Relaxed structures from a DFT study of interstitial Ar in InAl7N8 (Cm)

They can include metastable forms and reference structures, such as a clean host or a free molecule. Learned potentials proposed many of the starting structures, and made any amorphous part.

A periodic cell (Al28ArIn4N32), relaxed in HSE06:
65
Lattice="-5.0701 6.3149 5.4776 5.0701 6.3149 -5.4776 -5.1002 6.3149 -5.4806" pbc="T T T"
In -0.056 12.6 -10.905
Al -0.014 11.054 -8.268
N -0.482 9.43 -7.576
Al 2.337 9.457 -7.489
Al -2.346 9.473 -7.36
Al -2.504 12.57 -7.285
N -0.59 12.596 -7.297
Al -2.607 15.758 -7.286
Ar -4.238 8.797 -5.826
N -2.964 6.348 -5.456
N 2.083 9.448 -5.491
In -0.068 9.485 -5.49
In -5.066 12.489 -5.491
N -2.953 12.556 -5.462
Al -5.12 15.732 -5.455
N -2.183 9.512 -5.442
N -3.17 15.768 -5.448
Al -2.55 14.168 -4.565
Al -2.267 7.862 -4.496
N -5.934 10.915 -4.459
Al -2.306 11.072 -4.495
N -5.733 14.224 -4.54
N -5.778 17.198 -4.501
N -0.385 7.67 -4.427
Al 2.25 7.718 -4.436
N -6.076 7.845 -4.385
N -0.412 11.267 -4.392
N -3.22 4.777 -2.794
Al -5.156 7.876 -2.772
N -3.183 7.901 -2.795
Al -5.119 10.982 -2.779
N -3.174 11.005 -2.772
Al -5.078 14.126 -2.807
N -3.205 14.125 -2.783
Al -0.077 4.701 -2.745
N 1.9 4.684 -2.699
Al -0.002 7.83 -2.638
N 1.862 7.827 -2.588
Al 0.018 11.084 -2.639
N -0.878 3.164 -1.961
N -5.791 9.438 -1.978
Al -2.61 6.314 -1.862
N -0.729 6.263 -1.945
Al -2.511 9.451 -1.869
N -5.67 12.583 -1.851
N -0.71 12.649 -1.913
N -0.593 9.456 -1.823
Al -7.582 12.64 -1.814
Al -2.602 12.585 -1.846
Al -1.136 3.089 0.019
Al -5.058 6.357 0.009
N -3.148 6.354 -0.021
In -5.058 9.449 -0.037
N -2.958 9.432 -0.034
Al -5.081 12.534 -0.018
N -3.184 12.507 -0.021
Al -2.507 7.883 0.926
Al -2.547 10.984 0.938
Al -7.61 11.052 0.91
Al -2.727 4.829 1.018
N -5.749 7.785 0.971
N -5.743 11.116 0.973
Al -5.146 7.888 2.719
N -3.144 7.901 2.744
N -3.167 4.747 2.851

A periodic cell (Al28ArIn4N32, charge -1, net moment 1 μB), relaxed in HSE06:
65
Lattice="-5.0701 6.3149 5.4776 5.0701 6.3149 -5.4776 -5.1002 6.3149 -5.4806" pbc="T T T"
Al 0.248 11.067 -8.212
Al 2.452 9.479 -7.388
Al -2.571 12.576 -7.357
N 0.594 9.479 -7.323
N -0.604 12.55 -7.324
Al -2.65 15.794 -7.338
Ar -1.67 9.478 -7.201
N 1.9 6.324 -5.475
Al -0.066 6.397 -5.5
N -3.037 12.591 -5.549
Al -0.066 12.56 -5.5
N -3.198 15.794 -5.482
N -3.552 9.479 -5.375
Al -5.157 15.794 -5.409
In 0.304 9.479 -5.236
Al -2.529 14.159 -4.666
Al -2.692 7.943 -4.554
Al -2.692 11.014 -4.554
N -0.804 7.802 -4.509
Al 2.552 7.859 -4.505
N -0.804 11.156 -4.509
N -5.771 7.862 -4.392
N -5.771 11.095 -4.392
N -5.769 14.355 -4.366
N -5.769 17.232 -4.367
N -2.938 4.908 -2.869
Al -0.248 4.907 -2.856
N -2.938 14.05 -2.869
N 1.653 4.812 -2.778
Al -0.031 7.951 -2.785
Al -0.031 11.006 -2.785
Al -5.13 7.883 -2.69
N 1.894 7.862 -2.712
N -3.232 7.955 -2.699
N -3.232 11.002 -2.699
Al -5.13 11.074 -2.689
Al -4.822 14.206 -2.735
N -0.553 3.164 -1.966
N -5.833 9.479 -1.976
N -0.731 6.435 -1.947
N -0.731 12.522 -1.947
Al -7.641 12.696 -1.879
Al 1.322 3.164 -1.803
Al -2.58 6.412 -1.844
Al -2.518 9.479 -1.822
N -0.608 9.479 -1.783
Al -2.58 12.545 -1.844
N -5.674 12.722 -1.847
N -8.107 12.682 -0.071
N -2.447 3.164 -0.004
N -3.17 6.319 0.003
In -0.021 6.384 -0.01
In -5.051 9.479 -0.043
N -2.956 9.479 0.016
In -0.02 12.573 -0.011
Al -0.437 3.164 0.179
N -5.754 7.759 0.843
Al -7.599 11.114 0.812
N -5.754 11.199 0.843
Al -2.518 4.784 0.973
Al -2.581 7.904 0.99
Al -2.58 11.054 0.99
Al -5.319 7.736 2.621
N -3.418 7.831 2.7
N -3.176 4.78 2.766

A periodic cell (Al28ArIn4N32, charge -2), relaxed in HSE06:
65
Lattice="-5.0701 6.3149 5.4776 5.0701 6.3149 -5.4776 -5.1002 6.3149 -5.4806" pbc="T T T"
Al 0.251 11.05 -8.199
Al 2.483 9.479 -7.408
Al -2.569 12.576 -7.354
N 0.614 9.479 -7.281
N -0.607 12.526 -7.311
Al -2.647 15.794 -7.33
Ar -1.666 9.48 -7.152
N -3.073 12.59 -5.558
N 1.904 6.337 -5.477
Al -0.07 6.433 -5.496
Al -0.07 12.525 -5.496
N -3.198 15.794 -5.477
N -3.573 9.479 -5.384
Al -5.154 15.794 -5.41
In 0.311 9.479 -5.146
Al -2.535 14.146 -4.678
N -0.877 7.778 -4.496
Al -2.727 7.928 -4.545
Al 2.527 7.93 -4.526
Al -2.727 11.029 -4.544
N -0.877 11.18 -4.496
N -5.767 14.36 -4.362
N -5.767 17.227 -4.362
N -5.772 7.846 -4.344
N -5.772 11.111 -4.344
N -2.948 4.914 -2.886
Al -0.234 4.912 -2.89
N -2.948 14.044 -2.886
N 1.67 4.82 -2.787
Al -0.016 7.968 -2.813
Al -0.016 10.989 -2.813
Al -5.143 7.867 -2.652
N 1.918 7.857 -2.69
N -3.247 7.956 -2.68
N -3.247 11.002 -2.68
Al -5.143 11.09 -2.652
Al -4.819 14.223 -2.721
N -0.522 3.164 -2.132
N -0.725 6.435 -1.963
N -5.83 9.479 -1.954
N -0.724 12.522 -1.963
Al -2.576 6.405 -1.85
Al -2.576 12.553 -1.85
Al -7.639 12.696 -1.876
Al 1.314 3.164 -1.834
Al -2.521 9.479 -1.816
N -0.612 9.479 -1.777
N -5.677 12.747 -1.833
N -2.235 3.164 -0.105
N -8.144 12.682 -0.08
N -3.166 6.305 0.001
In -0.054 6.374 -0.012
In -5.051 9.479 -0.019
N -2.955 9.479 0.024
In -0.053 12.583 -0.012
Al -0.398 3.164 0.25
N -5.758 7.737 0.813
Al -7.605 11.127 0.8
N -5.758 11.221 0.813
Al -2.543 4.712 0.952
Al -2.573 7.892 0.987
Al -2.573 11.065 0.987
Al -5.304 7.731 2.588
N -3.4 7.823 2.691
N -3.152 4.786 2.788

A periodic cell (Al28ArIn4N32, charge +2), relaxed in DD-RSH-CAM:
65
Lattice="-5.0701 6.3149 5.4776 5.0701 6.3149 -5.4776 -5.1002 6.3149 -5.4806" pbc="T T T"
Al 0.012 11.001 -8.132
N -0.737 9.44 -7.439
Al -2.62 9.446 -7.304
Al -2.515 12.604 -7.333
N -0.602 12.606 -7.31
Al -2.625 15.757 -7.334
N 2.673 6.372 -5.514
In -0.01 9.404 -5.484
N 2.11 9.434 -5.481
Al -5.095 9.511 -5.477
N -3.193 9.511 -5.484
N -2.985 12.608 -5.511
Al -0.044 12.601 -5.455
Al -5.072 15.694 -5.493
N -3.174 15.706 -5.502
Ar 1.022 5.948 -5.091
Al -2.544 11.053 -4.562
Al -2.543 14.165 -4.57
N -0.864 7.816 -4.455
N -5.57 8.023 -4.463
Al 2.759 8.045 -4.459
N -5.768 10.933 -4.489
N -0.672 11.121 -4.502
N -5.768 14.29 -4.494
N -5.508 17.183 -4.456
Al -2.721 8.016 -4.45
N 1.921 4.714 -2.764
N 1.904 7.843 -2.792
Al -0.057 7.854 -2.768
Al -0.009 11.004 -2.78
N -3.187 4.684 -2.654
Al -0.066 4.712 -2.731
Al -5.079 7.896 -2.672
Al -5.141 11.03 -2.74
N -3.19 11.045 -2.717
Al -5.138 14.193 -2.744
N -3.191 14.191 -2.741
N -3.201 7.913 -2.645
N -0.699 6.29 -1.986
N -5.808 9.461 -1.966
Al -7.736 12.604 -2.021
Al -2.445 12.627 -2.021
N -0.589 12.609 -2.022
N -5.827 12.614 -1.873
Al -2.497 3.114 -1.824
N -0.585 3.128 -1.828
Al -2.588 6.297 -1.823
N -0.582 9.445 -1.834
Al -2.494 9.479 -1.816
N -3.159 6.297 0.01
In 0.012 6.294 -0.026
In -5.098 9.464 -0.01
N -2.957 9.492 0.014
N -8.036 12.616 -0.031
Al -6.195 12.648 -0.031
Al -2.539 4.722 0.906
Al -2.538 7.864 0.909
N -5.742 7.765 0.982
Al -7.812 10.908 1.007
N -5.944 11.087 1.028
Al -2.22 10.798 1.084
N -3.195 4.685 2.699
Al -5.073 7.892 2.701
N -3.191 7.899 2.705
In -5.048 6.294 5.448

A periodic cell (Al28ArIn4N32, charge +1, net moment 1 μB), relaxed in DD-RSH-CAM:
65
Lattice="-5.0701 6.3149 5.4776 5.0701 6.3149 -5.4776 -5.1002 6.3149 -5.4806" pbc="T T T"
Al -0.092 11.049 -8.187
N -0.717 9.471 -7.414
Al -2.61 9.471 -7.251
N -0.597 12.634 -7.253
Al -2.51 12.664 -7.249
N 1.89 6.4 -5.457
In 0.007 9.471 -5.457
N 2.111 9.471 -5.465
N -2.96 6.258 -5.421
Al 0.001 6.391 -5.429
Al -5.118 9.471 -5.407
N -3.165 9.471 -5.411
Al 0.001 12.551 -5.429
In -5.098 12.701 -5.424
N -2.96 12.685 -5.421
In -5.098 18.871 -5.425
Ar -4.167 15.786 -4.871
Al -2.552 7.881 -4.517
Al 2.552 7.917 -4.517
N -5.743 7.981 -4.468
N -5.743 10.961 -4.467
Al -2.553 11.061 -4.516
N -0.683 7.803 -4.433
N -0.684 11.139 -4.433
Al -2.257 14.107 -4.448
N -6.047 14.214 -4.367
N -6.047 17.358 -4.367
N -3.163 4.723 -2.747
Al -5.08 7.863 -2.743
N -3.2 7.857 -2.726
Al -0.052 7.902 -2.679
N 1.901 7.906 -2.681
Al -0.053 11.041 -2.678
Al -5.08 11.08 -2.743
N -3.2 11.085 -2.725
Al -5.162 14.207 -2.709
N -3.163 14.22 -2.747
Al 0.006 4.768 -2.595
N 1.874 4.777 -2.566
N -5.63 9.471 -2.027
Al -2.65 9.471 -1.957
N -0.717 6.336 -1.9
Al -7.502 9.472 -1.932
N -0.717 12.607 -1.9
Al -2.508 3.156 -1.817
N -0.596 3.156 -1.778
Al -2.6 6.299 -1.802
N -0.75 9.471 -1.79
Al -7.581 12.594 -1.772
N -5.668 12.623 -1.776
Al -2.601 12.644 -1.803
N -3.18 6.228 0.021
N -7.274 9.472 -0.03
In -5.064 9.472 -0.003
N -2.966 9.472 0.022
Al -1.127 9.471 0.087
Al -2.517 4.711 0.961
Al -7.327 11.151 1.03
N -5.472 7.717 1.084
Al -2.78 7.739 1.076
N -5.472 11.226 1.084
Al -2.78 11.203 1.076
N -3.169 4.722 2.796
Al -5.064 7.859 2.882
N -3.196 7.851 2.911

A periodic cell (Al28ArIn4N32), relaxed in DD-RSH-CAM:
65
Lattice="-5.0701 6.3149 5.4776 5.0701 6.3149 -5.4776 -5.1002 6.3149 -5.4806" pbc="T T T"
In -0.057 12.607 -10.909
Al -0.013 11.05 -8.267
N -0.49 9.433 -7.571
Al 2.339 9.457 -7.492
Al -2.351 9.473 -7.356
Al -2.508 12.569 -7.28
N -0.594 12.595 -7.298
Al -2.608 15.758 -7.288
Ar -4.248 8.798 -5.826
N -2.961 6.344 -5.459
N 2.095 9.447 -5.49
In -0.061 9.481 -5.489
In -5.072 12.493 -5.491
N -2.956 12.557 -5.459
Al -5.123 15.736 -5.453
N -2.173 9.51 -5.441
N -3.17 15.767 -5.449
Al -2.547 14.166 -4.564
Al -2.273 7.86 -4.5
N -5.934 10.914 -4.457
Al -2.302 11.071 -4.5
N -5.734 14.231 -4.535
N -5.775 17.204 -4.5
N -0.395 7.67 -4.428
Al 2.259 7.715 -4.434
N -6.076 7.85 -4.381
N -0.412 11.263 -4.396
N -3.221 4.776 -2.794
Al -5.159 7.878 -2.769
N -3.181 7.902 -2.793
Al -5.12 10.981 -2.779
N -3.17 11.002 -2.774
Al -5.077 14.134 -2.804
N -3.205 14.125 -2.783
Al -0.082 4.702 -2.745
N 1.901 4.685 -2.702
Al -0.001 7.827 -2.643
N 1.861 7.825 -2.591
Al 0.02 11.083 -2.646
N -0.883 3.163 -1.964
N -5.793 9.439 -1.978
Al -2.611 6.314 -1.862
N -0.731 6.265 -1.948
Al -2.508 9.451 -1.864
N -0.71 12.646 -1.919
N -0.591 9.455 -1.825
Al -7.576 12.637 -1.815
N -5.665 12.585 -1.849
Al -2.601 12.583 -1.848
Al -1.131 3.09 0.022
Al -5.06 6.355 0.01
N -3.152 6.353 -0.019
In -5.063 9.448 -0.034
N -2.961 9.433 -0.031
Al -5.079 12.535 -0.012
N -3.183 12.509 -0.021
Al -2.507 7.884 0.925
Al -2.544 10.983 0.935
Al -7.61 11.052 0.911
Al -2.72 4.831 1.018
N -5.748 7.783 0.973
N -5.744 11.118 0.974
Al -5.148 7.887 2.719
N -3.14 7.897 2.744
N -3.167 4.747 2.848

A periodic cell (Al28ArIn4N32, charge -1, net moment 1 μB), relaxed in DD-RSH-CAM:
65
Lattice="-5.0701 6.3149 5.4776 5.0701 6.3149 -5.4776 -5.1002 6.3149 -5.4806" pbc="T T T"
Al 0.248 11.067 -8.214
Al 2.444 9.479 -7.388
Al -2.572 12.577 -7.353
N 0.591 9.479 -7.333
N -0.602 12.552 -7.323
Al -2.648 15.794 -7.338
Ar -1.674 9.478 -7.206
N 1.903 6.324 -5.475
Al -0.067 6.395 -5.498
N -3.037 12.591 -5.547
Al -0.066 12.562 -5.498
N -3.194 15.794 -5.481
N -3.552 9.479 -5.376
Al -5.156 15.794 -5.407
In 0.299 9.479 -5.248
Al -2.527 14.156 -4.662
Al -2.689 7.941 -4.554
Al -2.689 11.016 -4.554
N -0.8 7.802 -4.509
Al 2.554 7.861 -4.503
N -0.8 11.156 -4.509
N -5.774 7.868 -4.39
N -5.775 11.089 -4.39
N -5.768 14.355 -4.369
N -5.768 17.232 -4.369
N -2.942 4.91 -2.868
Al -0.243 4.908 -2.856
N -2.942 14.048 -2.868
N 1.654 4.811 -2.777
Al -0.032 7.951 -2.784
Al -0.032 11.007 -2.784
Al -5.129 7.885 -2.692
N 1.894 7.863 -2.711
N -3.231 7.955 -2.699
N -3.231 11.003 -2.699
Al -5.129 11.072 -2.692
Al -4.822 14.206 -2.737
N -0.55 3.164 -1.967
N -0.731 6.434 -1.952
N -5.831 9.479 -1.977
N -0.731 12.523 -1.952
Al -7.642 12.695 -1.876
Al 1.321 3.164 -1.802
Al -2.578 6.412 -1.847
Al -2.52 9.479 -1.82
N -0.611 9.479 -1.783
Al -2.578 12.545 -1.847
N -5.673 12.721 -1.846
N -8.107 12.681 -0.07
N -2.452 3.164 -0.005
N -3.167 6.319 0.003
In -0.024 6.379 -0.011
In -5.057 9.479 -0.039
N -2.959 9.479 0.018
In -0.024 12.578 -0.011
Al -0.44 3.164 0.181
N -5.756 7.755 0.848
Al -7.597 11.117 0.816
N -5.755 11.203 0.848
Al -2.516 4.782 0.975
Al -2.579 7.906 0.99
Al -2.579 11.052 0.99
Al -5.313 7.734 2.621
N -3.416 7.831 2.701
N -3.176 4.78 2.767

A periodic cell (Al28ArIn4N32, charge -2), relaxed in DD-RSH-CAM:
65
Lattice="-5.0701 6.3149 5.4776 5.0701 6.3149 -5.4776 -5.1002 6.3149 -5.4806" pbc="T T T"
Al 0.251 11.051 -8.201
Al 2.477 9.479 -7.405
Al -2.57 12.578 -7.351
N 0.611 9.479 -7.293
N -0.605 12.528 -7.31
Al -2.645 15.794 -7.329
Ar -1.671 9.479 -7.158
N -3.073 12.591 -5.556
N 1.907 6.336 -5.478
Al -0.072 6.43 -5.495
Al -0.072 12.528 -5.495
N -3.195 15.794 -5.476
N -3.575 9.479 -5.384
Al -5.153 15.794 -5.408
In 0.303 9.479 -5.16
Al -2.533 14.143 -4.673
N -0.874 7.778 -4.496
Al -2.724 7.926 -4.545
Al 2.531 7.93 -4.524
Al -2.724 11.031 -4.545
N -0.874 11.179 -4.496
N -5.766 14.36 -4.364
N -5.766 17.227 -4.364
N -5.774 7.851 -4.342
N -5.774 11.107 -4.342
N -2.951 4.916 -2.885
Al -0.23 4.912 -2.891
N -2.951 14.042 -2.885
N 1.671 4.819 -2.787
Al -0.017 7.967 -2.812
Al -0.017 10.99 -2.812
Al -5.142 7.869 -2.655
N 1.917 7.857 -2.689
N -3.246 7.956 -2.68
N -3.246 11.002 -2.68
Al -5.142 11.088 -2.655
Al -4.819 14.221 -2.724
N -0.519 3.164 -2.135
N -0.725 6.433 -1.967
N -5.829 9.479 -1.955
N -0.724 12.525 -1.967
Al -2.573 6.406 -1.853
Al -2.573 12.552 -1.853
Al -7.64 12.695 -1.873
Al 1.312 3.164 -1.834
Al -2.523 9.479 -1.814
N -0.615 9.479 -1.776
N -5.675 12.744 -1.832
N -2.237 3.164 -0.103
N -8.143 12.681 -0.078
N -3.163 6.306 0
In -0.055 6.371 -0.012
In -5.057 9.479 -0.017
N -2.958 9.479 0.025
In -0.055 12.587 -0.013
Al -0.401 3.164 0.254
N -5.759 7.734 0.818
Al -7.604 11.129 0.805
N -5.759 11.224 0.818
Al -2.54 4.712 0.954
Al -2.572 7.895 0.987
Al -2.572 11.063 0.987
Al -5.3 7.731 2.587
N -3.399 7.824 2.691
N -3.153 4.786 2.788

A periodic cell (Al28ArIn4N32), relaxed in HSE06:
65
Lattice="-5.0701 6.3149 5.4776 5.0701 6.3149 -5.4776 -5.1002 6.3149 -5.4806" pbc="T T T"
Al -0.048 10.982 -8.258
N -0.72 9.439 -7.453
Al -2.606 9.443 -7.286
Al -2.508 12.638 -7.294
N -0.597 12.584 -7.328
Ar -4.244 15.124 -5.818
Al 0.009 6.357 -5.471
N 1.917 6.355 -5.5
Al -5.122 9.419 -5.455
In 0.011 9.448 -5.512
N 2.107 9.432 -5.509
Al -0.009 12.533 -5.495
N -2.962 12.661 -5.459
In -5.068 18.803 -5.491
N -3.172 9.453 -5.449
In -5.124 12.603 -5.426
Al -2.55 7.853 -4.564
Al 2.562 7.882 -4.553
Al -2.541 11.05 -4.567
N -0.678 7.787 -4.507
N -5.734 7.911 -4.539
N -5.777 10.888 -4.501
N -0.673 11.114 -4.506
Al -2.269 14.175 -4.498
N -5.934 17.23 -4.459
N -6.078 14.16 -4.382
N -3.17 4.688 -2.775
Al -5.076 7.814 -2.807
N -3.204 7.809 -2.782
Al -0.076 7.889 -2.759
Al -5.084 11.052 -2.79
N -3.221 11.093 -2.794
Al -5.156 14.191 -2.769
N -3.182 14.218 -2.795
N 1.928 7.898 -2.733
Al -0.08 11.016 -2.744
N 1.905 4.746 -2.628
Al 0.021 4.768 -2.641
N -5.557 9.43 -2.095
Al -2.737 9.458 -2.014
N -0.882 9.477 -1.965
Al -2.511 3.136 -1.866
N -0.708 6.333 -1.913
Al -7.421 9.472 -1.88
Al -2.612 12.63 -1.862
N -0.73 12.579 -1.944
N -0.593 3.141 -1.824
Al -2.6 6.269 -1.847
Al -7.579 12.569 -1.804
N -5.664 12.595 -1.822
N -3.183 6.192 -0.023
N -2.982 9.447 -0.012
Al -1.134 9.403 0.018
N -7.238 9.511 0.036
In -5.128 9.483 -0.011
N -8.027 12.557 0.018
Al -2.546 4.668 0.936
Al -2.821 7.715 1.042
Al -7.372 11.073 0.98
Al -2.726 11.147 1.017
N -5.459 7.668 1.051
N -5.479 11.266 1.084
N -3.171 4.685 2.776
Al -5.071 7.829 2.839
N -3.207 7.827 2.888

A periodic cell (Al28ArIn4N32, charge +2), relaxed in r2SCAN:
65
Lattice="-5.0701 6.3149 5.4776 5.0701 6.3149 -5.4776 -5.1002 6.3149 -5.4806" pbc="T T T"
Al 0.012 11.002 -8.124
N -0.736 9.439 -7.436
Al -2.619 9.453 -7.308
Al -2.521 12.604 -7.335
N -0.606 12.606 -7.308
Al -2.624 15.752 -7.337
In -0.003 9.394 -5.481
N 2.116 9.429 -5.482
Al -5.095 9.515 -5.478
N -3.192 9.516 -5.487
N -2.982 12.609 -5.509
Al -0.04 12.597 -5.455
Al -5.073 15.693 -5.495
N -3.172 15.703 -5.507
Ar 0.988 5.923 -5.125
Al -2.547 11.051 -4.559
Al -2.548 14.169 -4.566
Al 2.755 8.02 -4.471
N -5.77 10.934 -4.485
N -0.674 11.117 -4.503
N -5.767 14.29 -4.491
N -0.872 7.816 -4.445
N -5.565 8.037 -4.449
Al -2.734 8.02 -4.448
N -5.497 17.179 -4.449
N 1.916 4.72 -2.769
N 1.901 7.841 -2.792
Al -0.051 7.855 -2.765
Al -0.003 10.992 -2.783
N -3.183 4.686 -2.651
Al -0.058 4.71 -2.725
Al -5.079 7.896 -2.662
Al -5.136 11.035 -2.737
N -3.19 11.05 -2.714
Al -5.134 14.19 -2.74
N -3.191 14.188 -2.738
N -3.202 7.913 -2.639
N -0.7 6.29 -1.988
N -5.808 9.466 -1.962
Al -7.742 12.606 -2.022
Al -2.438 12.628 -2.01
N -0.576 12.608 -2.041
N -5.834 12.615 -1.875
Al -2.498 3.112 -1.827
N -0.585 3.125 -1.826
Al -2.587 6.299 -1.819
N -0.582 9.446 -1.832
Al -2.495 9.482 -1.816
N -2.327 12.678 -0.053
N -3.161 6.298 0.013
In 0.013 6.294 -0.026
In -5.088 9.456 -0.009
N -2.951 9.494 0.015
N -8.045 12.619 -0.03
In 0.001 12.619 -0.034
Al -6.196 12.651 -0.028
Al -2.54 4.72 0.906
Al -2.536 7.868 0.909
N -5.746 7.761 0.982
Al -7.845 10.915 0.998
N -5.96 11.071 1.04
Al -2.225 10.834 1.067
N -3.192 4.68 2.699
Al -5.066 7.903 2.698
N -3.188 7.906 2.704

A periodic cell (Al28ArIn4N32), relaxed in DD-RSH-CAM:
65
Lattice="-5.0701 6.3149 5.4776 5.0701 6.3149 -5.4776 -5.1002 6.3149 -5.4806" pbc="T T T"
Al -0.05 10.981 -8.257
N -0.722 9.439 -7.456
Al -2.608 9.443 -7.288
Al -2.506 12.637 -7.292
N -0.595 12.585 -7.327
Ar -4.248 15.113 -5.826
Al 0.01 6.355 -5.467
N 1.918 6.353 -5.497
Al -5.123 9.421 -5.453
In 0.007 9.448 -5.512
N 2.109 9.433 -5.509
Al -0.009 12.535 -5.489
N -2.961 12.658 -5.459
In -5.073 18.808 -5.491
N -3.17 9.452 -5.449
In -5.127 12.607 -5.432
Al -2.547 7.851 -4.564
Al 2.563 7.884 -4.553
Al -2.54 11.052 -4.567
N -0.678 7.783 -4.505
N -5.734 7.916 -4.535
N -5.775 10.889 -4.5
N -0.674 11.118 -4.503
Al -2.273 14.175 -4.5
N -5.934 17.229 -4.457
N -6.076 14.165 -4.381
N -3.17 4.687 -2.774
Al -5.077 7.819 -2.804
N -3.205 7.811 -2.783
Al -0.078 7.887 -2.759
Al -5.083 11.05 -2.79
N -3.221 11.09 -2.794
Al -5.159 14.193 -2.769
N -3.18 14.217 -2.793
N 1.93 7.897 -2.733
Al -0.082 11.017 -2.745
N 1.903 4.747 -2.63
Al 0.02 4.768 -2.646
N -5.56 9.433 -2.093
Al -2.731 9.457 -2.014
N -0.883 9.478 -1.964
Al -2.509 3.136 -1.864
N -0.71 6.331 -1.919
Al -7.421 9.473 -1.878
Al -2.612 12.629 -1.862
N -0.731 12.579 -1.948
N -0.591 3.14 -1.825
Al -2.601 6.268 -1.848
Al -7.578 12.569 -1.802
N -5.664 12.595 -1.82
N -3.183 6.194 -0.021
N -2.975 9.447 -0.013
Al -1.131 9.404 0.022
N -7.243 9.51 0.037
In -5.131 9.481 -0.011
N -8.026 12.557 0.018
Al -2.544 4.668 0.935
N -5.465 7.67 1.05
Al -2.811 7.715 1.044
Al -7.372 11.071 0.978
Al -2.72 11.146 1.018
N -5.482 11.263 1.081
N -3.169 4.685 2.775
Al -5.071 7.827 2.834
N -3.209 7.825 2.886

A periodic cell (Al28ArIn4N32, charge +1, atomic moments summing to 0.8 μB), relaxed in r2SCAN:
65
Lattice="-5.0701 6.3149 5.4776 5.0701 6.3149 -5.4776 -5.1002 6.3149 -5.4806" pbc="T T T"
Al -0.008 11.017 -8.067
N -0.734 9.447 -7.379
Al -2.616 9.49 -7.283
Al -2.526 12.629 -7.301
N -0.613 12.629 -7.256
Al -2.615 15.767 -7.283
N -2.996 6.314 -5.458
N -3.194 9.558 -5.461
In -5.075 12.628 -5.462
N -2.968 12.629 -5.469
N -3.195 15.699 -5.461
Al -1.151 6.313 -5.391
In -0.003 9.389 -5.423
N 2.131 9.415 -5.416
Al -5.084 9.553 -5.434
Al -0.031 12.629 -5.409
Al -5.084 15.704 -5.434
Ar 0.905 6.312 -4.873
Al -2.533 11.073 -4.518
N -0.658 11.136 -4.472
Al -2.533 14.184 -4.518
N -0.97 7.889 -4.36
Al -2.808 8.044 -4.403
Al 2.83 7.984 -4.449
N -5.481 8.076 -4.389
N -5.768 10.962 -4.43
N -5.768 14.295 -4.43
N -5.48 17.181 -4.389
N 1.918 4.749 -2.75
N 1.918 7.879 -2.75
Al -0.073 4.731 -2.707
Al -0.073 7.896 -2.707
Al 0.008 11.012 -2.747
Al -5.132 11.064 -2.675
N -3.183 11.065 -2.683
Al -5.132 14.193 -2.674
N -3.184 14.193 -2.684
N -3.21 4.694 -2.564
Al -5.078 7.925 -2.59
N -3.21 7.934 -2.563
Al -7.736 12.628 -1.957
N -0.544 12.629 -2.05
N -0.701 6.314 -1.94
N -5.803 9.496 -1.902
Al -2.419 12.629 -1.921
Al -2.497 3.119 -1.77
N -0.583 3.15 -1.774
Al -2.593 6.314 -1.768
Al -2.496 9.509 -1.77
N -0.583 9.478 -1.774
N -5.833 12.628 -1.786
N -2.175 12.629 -0.025
N -3.151 6.314 0.071
N -2.939 9.528 0.061
In -5.074 9.553 0.055
Al -2.536 4.725 0.963
N -5.727 7.806 1.006
Al -2.537 7.903 0.963
Al -2.24 10.959 1.028
Al -7.878 10.898 1.074
N -6.041 11.053 1.118
Al -5.062 7.931 2.731
N -3.183 4.698 2.754
N -3.183 7.929 2.755
In -5.066 6.314 5.467

A periodic cell (Al28ArIn4N32, charge +1, atomic moments summing to 0.8 μB), relaxed in r2SCAN:
65
Lattice="-5.0701 6.3149 5.4776 5.0701 6.3149 -5.4776 -5.1002 6.3149 -5.4806" pbc="T T T"
Al -0.009 11.088 -8.226
N -0.559 9.471 -7.528
Al -2.433 9.472 -7.401
Al 2.418 9.471 -7.433
N -0.599 12.623 -7.253
Al -2.512 12.591 -7.248
Al -2.608 15.786 -7.246
N -2.187 9.472 -5.506
In -0.01 9.472 -5.489
N 2.089 9.472 -5.456
In -5.089 6.395 -5.423
N -2.954 6.371 -5.418
In -5.089 12.546 -5.425
N -2.955 12.572 -5.418
Al -5.116 15.786 -5.41
N -3.167 15.786 -5.408
Ar -4.177 9.471 -4.884
Al -2.254 7.802 -4.452
Al -2.254 11.141 -4.452
Al -2.552 14.197 -4.515
N -5.743 14.293 -4.473
N -5.743 17.278 -4.473
N -0.394 7.709 -4.387
Al 2.278 7.741 -4.402
N -6.055 7.897 -4.361
N -6.055 11.046 -4.361
N -0.394 11.234 -4.386
N -3.166 7.907 -2.753
N -3.166 11.036 -2.753
Al -0.047 4.721 -2.673
N 1.901 4.721 -2.682
N -3.199 4.771 -2.724
Al -5.157 7.889 -2.708
Al -5.157 11.052 -2.708
Al -5.079 14.169 -2.748
N -3.199 14.17 -2.724
Al 0.007 7.86 -2.588
N 1.875 7.852 -2.562
Al 0.007 11.083 -2.588
N -0.719 6.289 -1.9
N -5.786 9.471 -1.942
N -0.718 12.654 -1.9
N -0.749 3.156 -1.786
Al -2.602 6.333 -1.805
Al -2.511 9.471 -1.821
N -0.598 9.471 -1.777
N -5.668 12.634 -1.776
Al -2.601 12.609 -1.804
Al -7.582 12.666 -1.771
Al -5.069 6.396 0.046
N -3.18 6.4 0.018
In -5.06 9.471 0.018
N -2.954 9.471 0.011
Al -5.07 12.546 0.046
N -3.18 12.542 0.018
Al -1.136 3.157 0.088
N -5.753 7.805 1.049
Al -2.518 7.915 0.962
Al -2.518 11.028 0.961
Al -7.622 11.06 0.963
N -5.753 11.138 1.05
Al -2.792 4.887 1.077
Al -5.117 7.906 2.804
N -3.169 7.907 2.796
N -3.194 4.776 2.916
